Relaxed structures: Immm Rb2PtS2(001) on I-42m Cu2CdGeTe4(110)

4 cells of Rb2PtS2(001) on 2 of Cu2CdGeTe4(110), with [100] along [1-11]; the film is strained by +2.8% and −4.5% in the plane and +1.2% along its normal. The learned potential PET-MAD placed the film on the substrate, for up to three pairs of terminations. DFT then relaxed up to 6 Å on each side of the interface, with the rest of the substrate held and the rest of the film rigid, and the same atoms of each slab alone.

The strained slab of Immm Rb2PtS2(001) alone (20 Pt, 40 Rb and 40 S atoms), relaxed in r2SCAN+rVV10:
100
Lattice="7.3862 0 0 2.8641 14.0633 0 0 0 38.4" pbc="T T F"
Rb 3.429 1.496 7.573
Rb 7.124 1.493 7.572
Rb 3.014 8.528 7.573
Rb 6.708 8.525 7.574
Pt 3.223 5.01 9.247
Pt 6.916 5.01 9.248
Pt 2.808 12.042 9.246
Pt 6.501 12.042 9.247
S 1.401 3.514 9.261
S 5.095 3.514 9.261
S 1.352 6.506 9.262
S 5.044 6.506 9.263
S 4.68 10.545 9.262
S 8.373 10.545 9.261
S 4.63 13.538 9.261
S 8.323 13.538 9.261
Rb 3.43 1.492 11.246
Rb 7.123 1.495 11.245
Rb 3.016 8.525 11.247
Rb 6.712 8.522 11.246
Rb 1.371 5.008 12.292
Rb 5.065 5.006 12.291
Rb 4.647 12.041 12.291
Rb 8.342 12.039 12.291
Pt 1.577 1.492 14.239
Pt 5.27 1.492 14.239
S 3.4 2.993 14.242
S 7.093 2.993 14.242
S 3.033 7.023 14.236
S 6.726 7.023 14.236
Pt 4.856 8.524 14.239
Pt 8.549 8.524 14.239
S 2.986 10.025 14.242
S 6.679 10.025 14.242
S 6.312 14.054 14.236
S 10.005 14.054 14.236
Rb 1.369 5.009 16.156
Rb 5.062 5.009 16.156
Rb 4.648 12.041 16.156
Rb 8.341 12.041 16.156
Rb 3.423 1.492 17.278
Rb 7.116 1.492 17.278
Rb 3.008 8.524 17.278
Rb 6.701 8.524 17.278
S 1.394 3.507 19.192
S 5.087 3.507 19.192
Pt 3.217 5.008 19.195
Pt 6.91 5.008 19.195
S 1.346 6.509 19.197
S 5.039 6.509 19.197
S 4.673 10.539 19.192
S 8.366 10.539 19.192
Pt 2.802 12.04 19.195
Pt 6.495 12.04 19.195
S 4.625 13.541 19.197
S 8.318 13.541 19.197
Rb 3.423 1.493 21.112
Rb 7.116 1.493 21.112
Rb 3.008 8.525 21.112
Rb 6.702 8.525 21.112
Rb 1.369 5.008 22.234
Rb 5.062 5.008 22.234
Rb 4.647 12.04 22.234
Rb 8.34 12.04 22.234
S 3.033 7.023 24.148
S 6.726 7.023 24.148
S 6.312 14.054 24.148
S 10.005 14.054 24.148
Pt 1.577 1.492 24.151
Pt 5.27 1.492 24.151
S 3.4 2.993 24.153
S 7.093 2.993 24.153
Pt 4.856 8.524 24.151
Pt 8.549 8.524 24.151
S 2.986 10.025 24.153
S 6.679 10.025 24.153
Rb 1.371 5.009 26.088
Rb 5.064 5.009 26.088
Rb 4.649 12.041 26.088
Rb 8.343 12.041 26.088
Rb 3.416 1.494 27.15
Rb 7.109 1.494 27.15
Rb 3.001 8.525 27.15
Rb 6.694 8.525 27.15
S 1.388 3.506 29.131
S 5.081 3.506 29.131
Pt 3.21 5.007 29.128
Pt 6.903 5.007 29.128
S 1.339 6.506 29.128
S 5.032 6.506 29.128
S 4.667 10.538 29.131
S 8.36 10.538 29.131
Pt 2.795 12.039 29.128
Pt 6.488 12.039 29.128
S 4.618 13.538 29.128
S 8.311 13.538 29.128
Rb 3.42 1.491 30.86
Rb 7.113 1.491 30.86
Rb 3.006 8.523 30.86
Rb 6.699 8.523 30.86
